Relaxed structures from a DFT study of Si2H6 adsorbed on Si(111), with one H on each top Si atom

They can include metastable forms and reference structures, such as a clean host or a free molecule. Learned potentials proposed many of the starting structures, and made any amorphous part.

A slab (H24Si56), relaxed in r2SCAN+rVV10 with the first 27 atoms held:
80
Lattice="11.531 0 0 -5.7655 9.9862 0 0 0 31" pbc="T T F"
H 1.922 1.11 5
H 5.766 1.11 5
H 9.609 1.11 5
H 0 4.438 5
H 3.844 4.438 5
H 7.687 4.438 5
H -1.922 7.767 5
H 1.922 7.767 5
H 5.766 7.767 5
Si 1.922 1.11 6.496
Si 5.766 1.11 6.496
Si 9.609 1.11 6.496
Si 0 4.438 6.496
Si 3.844 4.438 6.496
Si 7.687 4.438 6.496
Si -1.922 7.767 6.496
Si 1.922 7.767 6.496
Si 5.766 7.767 6.496
Si 0 0 7.28
Si 3.844 0 7.28
Si 7.687 0 7.28
Si -1.922 3.329 7.28
Si 1.922 3.329 7.28
Si 5.766 3.329 7.28
Si -3.844 6.657 7.28
Si 0 6.657 7.28
Si 3.844 6.657 7.28
Si 0 0 9.629
Si 3.845 0.001 9.63
Si 7.688 -0.001 9.629
Si -1.921 3.328 9.629
Si 1.923 3.327 9.631
Si 5.765 3.328 9.63
Si -3.843 6.655 9.627
Si 0 6.657 9.628
Si 3.845 6.657 9.629
Si 0 2.219 10.418
Si 3.845 2.219 10.423
Si 7.688 2.219 10.415
Si -1.921 5.547 10.416
Si 1.922 5.547 10.413
Si 5.766 5.547 10.416
Si -3.843 8.874 10.41
Si 0.001 8.875 10.415
Si 3.845 8.876 10.415
Si -0.001 2.219 12.771
Si 3.847 2.219 12.779
Si 7.689 2.218 12.765
Si -1.921 5.547 12.768
Si 1.922 5.548 12.762
Si 5.767 5.547 12.767
Si -3.842 8.87 12.758
Si 0.001 8.875 12.765
Si 3.845 8.875 12.767
Si 1.921 1.101 13.517
Si 5.772 1.105 13.532
Si 9.609 1.107 13.531
Si 0.003 4.44 13.529
Si 3.844 4.443 13.531
Si 7.689 4.436 13.53
Si -1.92 7.766 13.529
Si 1.923 7.765 13.528
Si 5.768 7.766 13.528
H 1.908 1.073 15.01
H 5.788 1.096 15.027
H 9.602 1.104 15.026
H 7.688 4.435 15.026
H 0.006 4.451 15.024
H 3.84 4.464 15.026
H -1.924 7.77 15.024
H 1.923 7.763 15.024
H 5.773 7.769 15.024
H 3.852 2.306 16.487
H 0.115 2.15 16.643
H 3.094 0.182 17.342
Si 3.125 1.644 17.6
Si 0.96 2.502 17.812
H 1.01 3.983 17.929
H 3.876 1.887 18.859
H 0.322 1.954 19.037

A slab (H24Si56), relaxed in r2SCAN+rVV10 with the first 27 atoms held:
80
Lattice="11.531 0 0 -5.7655 9.9862 0 0 0 31" pbc="T T F"
H 1.922 1.11 5
H 5.766 1.11 5
H 9.609 1.11 5
H 0 4.438 5
H 3.844 4.438 5
H 7.687 4.438 5
H -1.922 7.767 5
H 1.922 7.767 5
H 5.766 7.767 5
Si 1.922 1.11 6.496
Si 5.766 1.11 6.496
Si 9.609 1.11 6.496
Si 0 4.438 6.496
Si 3.844 4.438 6.496
Si 7.687 4.438 6.496
Si -1.922 7.767 6.496
Si 1.922 7.767 6.496
Si 5.766 7.767 6.496
Si 0 0 7.28
Si 3.844 0 7.28
Si 7.687 0 7.28
Si -1.922 3.329 7.28
Si 1.922 3.329 7.28
Si 5.766 3.329 7.28
Si -3.844 6.657 7.28
Si 0 6.657 7.28
Si 3.844 6.657 7.28
Si 0.001 0.001 9.63
Si 3.844 0 9.629
Si 7.687 0 9.629
Si -1.921 3.328 9.63
Si 1.922 3.328 9.629
Si 5.766 3.329 9.629
Si -3.844 6.657 9.629
Si 0.001 6.657 9.629
Si 3.844 6.655 9.627
Si 0.002 2.219 10.422
Si 3.845 2.219 10.415
Si 7.687 2.22 10.418
Si -1.921 5.548 10.413
Si 1.923 5.547 10.415
Si 5.766 5.547 10.417
Si -3.843 8.876 10.415
Si 0.001 8.876 10.416
Si 3.845 8.874 10.41
Si 0.004 2.22 12.777
Si 3.845 2.218 12.766
Si 7.686 2.22 12.77
Si -1.921 5.549 12.763
Si 1.924 5.548 12.767
Si 5.766 5.547 12.768
Si -3.842 8.875 12.766
Si 0.001 8.876 12.767
Si 3.845 8.871 12.758
Si 1.927 1.106 13.532
Si 5.765 1.107 13.531
Si 9.609 1.102 13.515
Si 0 4.443 13.53
Si 3.845 4.436 13.53
Si 7.69 4.44 13.53
Si -1.92 7.766 13.528
Si 1.924 7.767 13.528
Si 5.767 7.766 13.529
H 1.941 1.097 15.027
H 5.759 1.105 15.026
H 9.597 1.078 15.007
H 3.844 4.435 15.026
H 7.693 4.449 15.026
H -0.002 4.462 15.025
H -1.921 7.763 15.024
H 1.929 7.77 15.024
H 5.764 7.769 15.024
H -0.02 2.355 16.537
H 7.818 2.15 16.631
H 10.848 0.138 17.22
Si -0.715 1.575 17.593
Si 8.619 2.327 17.869
H 8.622 3.77 18.225
H 0.026 1.748 18.87
H 7.961 1.572 18.967

A slab (H24Si56), relaxed in r2SCAN+rVV10 with the first 27 atoms held:
80
Lattice="11.531 0 0 -5.7655 9.9862 0 0 0 31" pbc="T T F"
H 1.922 1.11 5
H 5.766 1.11 5
H 9.609 1.11 5
H 0 4.438 5
H 3.844 4.438 5
H 7.687 4.438 5
H -1.922 7.767 5
H 1.922 7.767 5
H 5.766 7.767 5
Si 1.922 1.11 6.496
Si 5.766 1.11 6.496
Si 9.609 1.11 6.496
Si 0 4.438 6.496
Si 3.844 4.438 6.496
Si 7.687 4.438 6.496
Si -1.922 7.767 6.496
Si 1.922 7.767 6.496
Si 5.766 7.767 6.496
Si 0 0 7.28
Si 3.844 0 7.28
Si 7.687 0 7.28
Si -1.922 3.329 7.28
Si 1.922 3.329 7.28
Si 5.766 3.329 7.28
Si -3.844 6.657 7.28
Si 0 6.657 7.28
Si 3.844 6.657 7.28
Si 0 0 9.629
Si 3.844 0 9.63
Si 7.688 -0.001 9.63
Si -1.921 3.329 9.628
Si 1.922 3.329 9.628
Si 5.766 3.329 9.63
Si -3.844 6.657 9.629
Si 0 6.657 9.628
Si 3.845 6.657 9.629
Si 0.001 2.219 10.415
Si 3.843 2.219 10.416
Si 7.69 2.219 10.414
Si -1.921 5.547 10.415
Si 1.923 5.547 10.415
Si 5.766 5.547 10.418
Si -3.843 8.876 10.415
Si 0.001 8.874 10.417
Si 3.845 8.876 10.417
Si 0.001 2.219 12.766
Si 3.84 2.221 12.768
Si 7.694 2.221 12.764
Si -1.92 5.547 12.766
Si 1.923 5.547 12.765
Si 5.767 5.547 12.77
Si -3.843 8.875 12.766
Si 0.001 8.87 12.769
Si 3.845 8.876 12.77
Si 1.921 1.107 13.53
Si 5.768 1.109 13.504
Si 9.613 1.109 13.531
Si 0.002 4.438 13.529
Si 3.844 4.44 13.533
Si 7.69 4.438 13.531
Si -1.923 7.765 13.531
Si 1.925 7.764 13.532
Si 5.767 7.766 13.531
H 1.916 1.104 15.026
H 5.771 1.111 14.999
H 9.616 1.114 15.026
H 0.003 4.438 15.025
H 3.839 4.445 15.028
H 7.697 4.438 15.026
H -1.929 7.761 15.026
H 1.928 7.756 15.027
H 5.769 7.767 15.027
H 7.651 0.232 16.846
H 3.866 1.969 16.812
H -0.198 9.012 16.795
H 5.951 3.171 16.859
Si 6.336 0.072 17.518
Si 5.16 2.107 17.528
H 4.879 2.539 18.922
H 0.809 9.587 18.907
